Relaxed crystal structures

NaGaGeO4 (I-4), relaxed in r2SCAN:
{"group": "I-4", "cell": {"a": 5.099, "c": 7.662}, "sites": [["Na", "2a", 0, 0, 0], ["Ga", "2c", 0, 0.5, 0.25], ["Ge", "2b", 0, 0, 0.5], ["O", "8g", 0.1607, 0.2425, 0.3776]]}

KNaNb2O6 (R3m), relaxed in r2SCAN:
{"group": "R3m", "cell": {"a": 5.634, "c": 13.896}, "sites": [["Na", "3a", 0, 0, 0.029], ["K", "3a", 0, 0, 0.5138], ["Nb", "3a", 0, 0, 0.2696], ["Nb", "3a", 0, 0, 0.7693], ["O", "9b", 0.4998, 0.5002, 0.0054], ["O", "9b", 0.5014, 0.4986, 0.5037]]}

KNaTa2O6 (R3m), relaxed in r2SCAN:
{"group": "R3m", "cell": {"a": 5.612, "c": 13.758}, "sites": [["Na", "3a", 0, 0, 0.016], ["K", "3a", 0, 0, 0.5095], ["Ta", "3a", 0, 0, 0.2612], ["Ta", "3a", 0, 0, 0.7612], ["O", "9b", 0.5002, 0.4998, 0.0068], ["O", "9b", 0.5008, 0.4992, 0.5062]]}

RbNaTa2O6 (Pmm2), relaxed in r2SCAN:
{"group": "Pmm2", "cell": {"a": 3.978, "b": 5.654, "c": 5.666}, "sites": [["Rb", "1a", 0, 0, 0], ["Na", "1b", 0, 0.5, 0.4733], ["Ta", "1c", 0.5, 0, 0.4918], ["Ta", "1d", 0.5, 0.5, 0.9897], ["O", "1a", 0, 0, 0.5066], ["O", "1b", 0, 0.5, 0.0141], ["O", "2h", 0.5, 0.2542, 0.2628], ["O", "2h", 0.5, 0.2542, 0.7542]]}

RbNaTa2O6 (Pmm2), relaxed in PBEsol:
{"group": "Pmm2", "cell": {"a": 3.977, "b": 5.642, "c": 5.647}, "sites": [["Rb", "1a", 0, 0, 0], ["Na", "1b", 0, 0.5, 0.4805], ["Ta", "1c", 0.5, 0, 0.4942], ["Ta", "1d", 0.5, 0.5, 0.9927], ["O", "1a", 0, 0, 0.505], ["O", "1b", 0, 0.5, 0.0107], ["O", "2h", 0.5, 0.2543, 0.2602], ["O", "2h", 0.5, 0.2534, 0.7523]]}
